Relaxed point defects in Zn5I2O12 (R-3)

Each is one defect in a periodic cell, named by the atoms that it adds and removes. Nearby atoms may have rearranged, and its site needn't be the most stable one. Unless it was free, the lattice is the bulk crystal's, which may come from another functional.

I in place of one O atom (I9O47Zn20, charge +2, atomic moments summing to 0.8 μB), loosely relaxed in r2SCAN:
76
Lattice="-10.3403 0 0 -5.1701 -8.955 0 -5.1701 -2.985 9.069" pbc="T T T"
Zn -7.815 -4.579 0.011
Zn -7.757 -1.529 0.579
O -13.861 -8.811 1.029
O -11.373 -7.528 1.147
O -3.57 -3.04 1.067
O -11.033 -1.611 1.145
O -8.579 -8.806 1.216
O -6.169 -7.465 1.224
O -13.721 -6.053 1.193
O -8.559 -6.07 1.192
O -11.139 -4.371 1.208
O -6.043 -4.322 1.22
O -8.704 -3.087 1.217
O -5.88 -1.576 1.21
I -13.003 -7.496 2.04
Zn -2.507 -1.511 1.994
I -5.087 -3.027 2.104
I -7.761 -7.421 2.155
Zn -10.385 -5.994 2.192
I -10.314 -2.991 2.162
Zn -5.198 -5.975 2.255
O -14.462 -7.455 3.316
O -9.251 -7.3 3.34
O -4.418 -4.388 3.268
O -11.862 -2.918 3.279
O -4.14 -1.868 3.266
O -7.16 -8.785 3.361
O -12.14 -6.356 3.372
O -6.944 -6.179 3.372
O -9.667 -4.335 3.353
O -9.621 -1.771 3.42
O -6.478 -2.94 3.495
I -12.214 -9.571 3.668
Zn -12.844 -4.525 3.738
Zn -9.685 -9.065 3.921
Zn -15.616 -8.986 3.898
Zn -7.782 -4.441 3.897
Zn -5.17 -3.056 5.218
Zn -10.311 -2.926 5.152
Zn -7.707 -7.355 5.252
Zn -13.01 -7.341 5.257
O -8.878 -8.966 5.746
O -16.17 -7.588 5.743
O -8.616 -5.69 5.744
O -13.814 -5.643 5.697
O -11.448 -4.534 5.663
O -8.403 -3.108 5.747
O -13.615 -3.043 5.724
O -16.34 -10.173 5.767
O -14.01 -8.991 5.818
O -11.114 -7.596 5.843
O -6.267 -4.58 5.791
O -11.155 -10.3 5.927
I -12.933 -4.407 6.816
Zn -18.102 -10.391 6.921
Zn -10.364 -5.947 6.914
Zn -12.954 -10.438 7.03
I -15.525 -8.912 6.96
I -10.374 -8.917 7.005
Zn -15.532 -5.928 6.982
I -7.783 -4.463 6.95
O -14.757 -10.298 7.931
O -9.533 -10.275 7.939
O -17.121 -8.89 7.901
O -14.718 -7.538 7.917
O -9.537 -7.549 7.913
O -7.019 -5.854 7.905
O -12.209 -5.759 7.905
O -14.46 -4.403 7.908
O -9.391 -4.411 7.875
O -12.119 -3.12 7.898
O -11.941 -8.933 7.99
O -6.989 -3.118 7.955
Zn -10.451 -11.854 9.023
Zn -15.407 -11.875 9.054
Zn -18.057 -7.454 9.053

I in place of one O atom (I9O47Zn20, charge +4, atomic moments summing to 0.9 μB), loosely relaxed in r2SCAN:
76
Lattice="-10.3403 0 0 -5.1701 -8.955 0 -5.1701 -2.985 9.069" pbc="T T T"
Zn -10.135 -8.811 0.004
I -7.828 -1.446 0.32
O -5.95 -1.566 1.138
O -8.524 -8.833 1.223
O -11.12 -7.485 1.234
O -6.102 -7.512 1.205
O -8.495 -6.095 1.212
O -11.162 -4.287 1.198
O -6.027 -4.339 1.217
O -8.71 -3.111 1.154
O -3.604 -2.988 1.21
O -10.993 -1.502 1.217
O -13.591 -5.851 1.27
I -12.856 -7.517 2.012
I -7.699 -7.466 2.164
Zn -5.106 -5.988 2.197
Zn -10.286 -5.947 2.202
I -5.203 -3.009 2.165
I -10.341 -2.934 2.163
Zn -2.606 -1.478 2.227
Zn -12.908 -4.535 2.842
O -14.38 -7.382 3.316
O -12.069 -6.282 3.271
O -6.829 -6.238 3.327
O -9.637 -4.268 3.306
O -11.853 -2.891 3.299
O -4.44 -1.698 3.301
O -7.097 -8.824 3.363
O -9.156 -7.3 3.395
O -4.482 -4.284 3.351
O -6.682 -2.965 3.421
O -9.554 -1.688 3.413
O -12.164 -8.802 3.457
Zn -10.248 -8.855 3.788
Zn -15.554 -8.823 3.849
Zn -7.762 -4.608 3.822
Zn -7.739 -1.475 4.218
Zn -12.971 -7.463 4.97
Zn -10.315 -2.93 5.137
Zn -5.223 -2.925 5.1
Zn -7.794 -7.485 5.169
O -11.339 -4.615 5.538
O -13.903 -5.766 5.587
O -8.518 -5.667 5.632
O -13.624 -2.93 5.574
O -14.051 -9.091 5.671
O -8.989 -9.007 5.665
O -16.226 -7.662 5.69
O -8.39 -3.062 5.662
O -16.408 -10.297 5.847
O -11.294 -10.201 5.771
O -11.176 -7.518 5.873
O -6.17 -4.495 5.868
I -12.96 -4.425 6.38
Zn -10.284 -5.958 6.809
Zn -18.163 -10.347 6.911
I -15.553 -8.959 6.911
I -10.412 -8.906 6.929
Zn -15.583 -6.005 6.918
I -7.771 -4.447 6.893
Zn -12.968 -10.395 7.079
O -14.695 -7.57 7.811
O -9.425 -4.405 7.754
O -14.73 -10.268 7.918
O -9.597 -10.324 7.86
O -17.126 -8.904 7.892
O -9.553 -7.55 7.854
O -7.037 -5.825 7.893
O -7.117 -3.084 7.943
O -11.922 -8.967 7.987
O -14.514 -4.29 8.12
O -12.359 -5.787 8.239
O -12.105 -3.16 8.192
Zn -10.644 -11.819 8.925
Zn -7.801 -7.429 8.942
Zn -12.963 -7.666 9.063

I in place of one O atom (I9O47Zn20, charge +6, atomic moments summing to 0.8 μB), loosely relaxed in r2SCAN:
76
Lattice="-10.3403 0 0 -5.1701 -8.955 0 -5.1701 -2.985 9.069" pbc="T T T"
Zn -10.344 -8.931 0.034
Zn -12.939 -4.492 0.028
Zn -7.745 -4.461 0.002
Zn -7.818 -1.461 0.604
O -13.869 -8.768 1.072
O -11.319 -7.47 1.107
O -8.472 -6.111 1.126
O -8.547 -8.766 1.176
O -6.206 -7.472 1.156
O -13.73 -6.031 1.207
O -11.162 -4.342 1.182
O -6.051 -4.256 1.245
O -8.718 -3.072 1.183
O -3.617 -2.934 1.17
O -11.013 -1.554 1.244
O -5.985 -1.476 1.27
I -12.949 -7.46 2.067
Zn -10.354 -5.973 2.118
I -10.306 -3.009 2.116
I -5.184 -2.906 2.133
Zn -2.54 -1.479 2.124
I -7.736 -7.437 2.227
Zn -5.176 -5.919 2.176
O -9.234 -7.214 3.349
O -9.67 -4.293 3.338
O -11.782 -2.857 3.346
O -7.176 -8.828 3.376
O -14.393 -7.405 3.398
O -12.088 -6.226 3.355
O -6.826 -6.236 3.36
O -4.526 -4.233 3.357
O -4.434 -1.697 3.376
O -6.811 -2.969 3.515
O -9.442 -1.632 3.454
Zn -12.902 -4.468 3.674
Zn -15.646 -8.836 3.885
Zn -7.84 -4.686 3.908
Zn -9.943 -8.869 3.977
I -12.872 -10.431 4.523
Zn -12.984 -7.265 5.087
Zn -10.528 -3.009 5.131
Zn -4.994 -3.164 5.168
O -11.122 -7.911 5.469
Zn -7.712 -7.46 5.466
O -8.45 -2.877 5.52
O -13.896 -9.089 5.643
O -16.323 -10.205 5.741
O -8.884 -9.077 5.722
O -16.111 -7.655 5.727
O -13.825 -5.657 5.702
O -8.524 -5.628 5.723
O -11.385 -4.656 5.715
O -13.48 -3.085 5.718
O -11.264 -10.51 5.768
O -6.223 -4.563 5.825
I -12.896 -4.48 6.835
I -10.416 -8.962 6.897
Zn -10.308 -5.896 6.933
Zn -18.117 -10.45 6.972
I -15.521 -9.009 6.956
Zn -15.45 -6.026 6.98
I -7.65 -4.506 7.026
O -9.591 -7.543 7.745
O -14.618 -7.672 7.846
O -9.305 -4.302 7.789
O -14.779 -10.417 7.881
O -9.646 -10.327 7.85
O -17.121 -8.915 7.871
O -11.973 -8.842 7.862
O -6.968 -5.923 7.938
O -12.155 -5.841 7.892
O -14.428 -4.461 7.924
O -12.11 -3.178 7.93
O -6.887 -3.135 7.975
Zn -12.939 -10.414 8.445
Zn -10.351 -11.912 9.058

I in place of one O atom (I9O47Zn20, charge -2, atomic moments summing to 0.9 μB), loosely relaxed in r2SCAN:
76
Lattice="-10.3403 0 0 -5.1701 -8.955 0 -5.1701 -2.985 9.069" pbc="T T T"
Zn -2.559 -4.409 0
I -8.397 -0.447 0.611
O -6.13 -7.547 1.145
O -8.545 -8.837 1.184
O -11.113 -7.362 1.24
O -8.439 -6.078 1.164
O -13.636 -5.876 1.22
O -5.951 -4.35 1.237
O -8.809 -3.131 1.153
O -3.519 -3.025 1.237
O -11.199 -1.681 1.228
O -5.838 -1.577 1.235
O -11.196 -4.363 1.256
I -7.703 -7.485 2.116
I -12.781 -7.258 2.166
Zn -5.118 -5.957 2.202
Zn -10.199 -5.909 2.208
I -10.321 -3.018 2.181
I -5.121 -2.969 2.167
Zn -2.562 -1.527 2.293
Zn -7.653 -1.392 2.929
O -7.039 -8.803 3.323
O -14.442 -7.34 3.326
O -6.877 -6.235 3.295
O -9.588 -4.356 3.325
O -9.516 -1.712 3.346
O -9.157 -7.374 3.36
O -12.028 -6.081 3.408
O -4.501 -4.309 3.377
O -11.741 -2.9 3.445
O -6.623 -2.917 3.371
O -4.283 -1.727 3.355
O -12.115 -8.681 3.566
Zn -7.71 -4.504 3.826
Zn -15.482 -8.907 3.92
Zn -10.213 -8.976 3.953
Zn -12.951 -4.389 3.974
Zn -7.792 -7.458 5.171
Zn -12.861 -7.401 5.177
O -6.565 -4.558 5.535
O -16.299 -10.011 5.608
Zn -5.097 -3.161 5.592
O -13.465 -3.119 5.587
Zn -10.617 -2.985 5.573
O -8.833 -9.075 5.702
O -14.018 -8.929 5.703
O -10.968 -7.71 5.736
O -16.229 -7.51 5.732
O -13.807 -5.767 5.68
O -8.739 -5.807 5.72
O -11.463 -4.778 5.676
O -8.67 -3.145 5.719
O -11.131 -10.314 5.765
Zn -12.981 -10.412 6.704
Zn -18.049 -10.483 6.82
Zn -15.592 -5.915 6.816
I -7.942 -4.51 6.85
I -10.319 -9.012 6.948
I -15.524 -8.856 6.921
I -12.9 -4.569 6.937
Zn -10.388 -6.085 6.955
O -15.155 -4.145 7.398
O -11.575 -2.912 7.486
O -14.677 -10.197 7.85
O -12.129 -6.159 7.837
O -7.089 -5.841 7.82
O -7.26 -3.073 7.802
O -9.509 -10.364 7.879
O -11.908 -9.027 7.886
O -17.116 -8.886 7.857
O -9.496 -7.658 7.898
O -14.743 -7.496 7.881
O -9.442 -4.537 7.906
Zn -5.659 -3.11 8.885
Zn -15.455 -11.842 9.024
Zn -12.879 -7.507 9.062

I in place of one Zn atom (I9O48Zn19, charge +3), loosely relaxed in r2SCAN:
76
Lattice="-10.3403 0 0 -5.1701 -8.955 0 -5.1701 -2.985 9.069" pbc="T T T"
O -13.765 -8.865 1.164
O -8.541 -8.845 1.174
O -11.35 -7.486 1.189
O -6.124 -7.49 1.165
O -13.726 -6.093 1.175
O -8.522 -6.091 1.188
O -5.989 -4.368 1.173
O -11.146 -4.342 1.191
O -8.751 -2.982 1.175
O -3.563 -3.007 1.173
O -11.131 -1.563 1.165
O -5.955 -1.586 1.173
I -5.169 -2.987 2.093
I -7.799 -7.478 2.162
I -12.913 -7.418 2.162
Zn -10.338 -5.972 2.189
I -10.304 -3.021 2.165
Zn -5.165 -5.934 2.267
Zn -7.725 -1.519 2.27
Zn -2.618 -1.507 2.266
O -12.277 -8.795 3.322
O -7.067 -8.798 3.326
O -14.422 -7.392 3.326
O -6.924 -6.24 3.323
O -4.487 -4.306 3.333
O -11.813 -2.879 3.325
O -6.648 -2.915 3.337
O -9.524 -1.725 3.326
O -4.365 -1.739 3.334
O -9.265 -7.393 3.354
O -12.107 -6.19 3.354
O -9.643 -4.331 3.356
Zn -10.367 -8.977 3.863
Zn -7.72 -4.495 3.865
Zn -12.926 -4.443 3.864
Zn -15.51 -8.959 3.984
Zn -5.168 -2.986 5.076
Zn -7.753 -7.501 5.193
Zn -12.956 -7.449 5.192
Zn -10.31 -2.972 5.193
O -16.309 -10.207 5.725
O -11.153 -10.217 5.731
O -8.864 -9.067 5.741
O -14.028 -9.028 5.726
O -16.191 -7.641 5.726
O -11.033 -7.61 5.709
O -8.573 -5.755 5.709
O -13.754 -5.705 5.741
O -11.411 -4.555 5.709
O -6.255 -4.554 5.733
O -13.609 -3.147 5.733
O -8.4 -3.148 5.741
Zn -18.056 -10.438 6.792
Zn -12.954 -10.425 6.797
Zn -15.514 -6.011 6.791
I -10.377 -8.924 6.896
Zn -10.339 -5.972 6.882
I -12.876 -4.466 6.898
I -7.765 -4.527 6.896
I -15.51 -8.958 6.968
O -14.722 -10.357 7.889
O -9.549 -10.39 7.895
O -11.928 -8.964 7.887
O -17.116 -8.938 7.888
O -14.691 -7.576 7.887
O -9.532 -7.608 7.874
O -12.158 -5.852 7.876
O -6.95 -5.851 7.885
O -9.324 -4.458 7.876
O -14.555 -4.448 7.896
O -12.135 -3.099 7.885
O -6.907 -3.079 7.893
Zn -18.093 -7.465 9.067
Zn -12.926 -7.464 9.067
Zn -10.34 -2.986 9.066
I -5.167 -2.985 9.06

I in place of one Zn atom (I9O48Zn19, charge +2, atomic moments summing to 0.9 μB), loosely relaxed in r2SCAN:
76
Lattice="-10.3403 0 0 -5.1701 -8.955 0 -5.1701 -2.985 9.069" pbc="T T T"
Zn -10.3 -8.918 0.01
Zn -12.917 -4.499 0.002
O -13.695 -8.895 1.112
O -13.752 -6.106 1.145
O -8.593 -8.8 1.216
O -11.36 -7.47 1.207
O -6.27 -7.344 1.224
O -8.605 -6.017 1.232
O -6.002 -4.365 1.176
O -11.188 -4.326 1.197
O -8.798 -2.97 1.159
O -3.576 -3 1.185
O -5.959 -1.576 1.173
O -11.184 -1.539 1.207
I -12.949 -7.433 2.138
I -5.188 -2.983 2.092
I -7.842 -7.406 2.189
Zn -10.398 -5.952 2.211
I -10.34 -3.006 2.17
Zn -5.21 -5.939 2.276
Zn -7.744 -1.516 2.253
Zn -2.656 -1.463 2.292
O -12.306 -8.783 3.334
O -14.484 -7.424 3.256
O -12.174 -6.188 3.35
O -4.521 -4.305 3.332
O -11.841 -2.863 3.332
O -6.676 -2.899 3.32
O -9.537 -1.715 3.316
O -4.393 -1.736 3.345
O -7.117 -8.755 3.356
O -9.319 -7.358 3.381
O -6.995 -6.191 3.405
O -9.684 -4.308 3.368
Zn -10.387 -8.958 3.851
Zn -12.963 -4.431 3.91
Zn -7.762 -4.448 3.882
Zn -15.548 -8.965 3.967
Zn -5.094 -2.994 5.096
Zn -12.901 -7.453 5.182
Zn -7.737 -7.511 5.17
Zn -10.31 -2.99 5.213
O -11.138 -10.251 5.712
O -16.259 -10.192 5.694
O -8.826 -9.096 5.724
O -13.995 -9.014 5.72
O -10.982 -7.656 5.698
O -16.171 -7.638 5.72
O -13.733 -5.757 5.717
O -8.552 -5.774 5.727
O -11.335 -4.632 5.696
O -13.526 -3.162 5.661
O -8.388 -3.172 5.732
O -6.228 -4.536 5.756
Zn -15.475 -6.002 6.739
Zn -18.013 -10.477 6.757
Zn -12.934 -10.431 6.756
I -10.33 -8.979 6.884
Zn -10.252 -6.042 6.916
I -12.744 -4.51 6.92
I -7.744 -4.546 6.904
I -15.476 -8.943 6.959
O -9.516 -10.451 7.825
O -11.908 -3.051 7.807
O -14.673 -10.329 7.879
O -17.083 -8.951 7.871
O -11.884 -9.005 7.872
O -9.481 -7.673 7.88
O -14.672 -7.554 7.883
O -12.02 -5.981 7.881
O -6.93 -5.874 7.881
O -9.292 -4.47 7.889
O -6.951 -3.08 7.921
O -14.829 -4.337 7.999
I -5.216 -3.041 9.043
Zn -12.908 -7.494 9.063
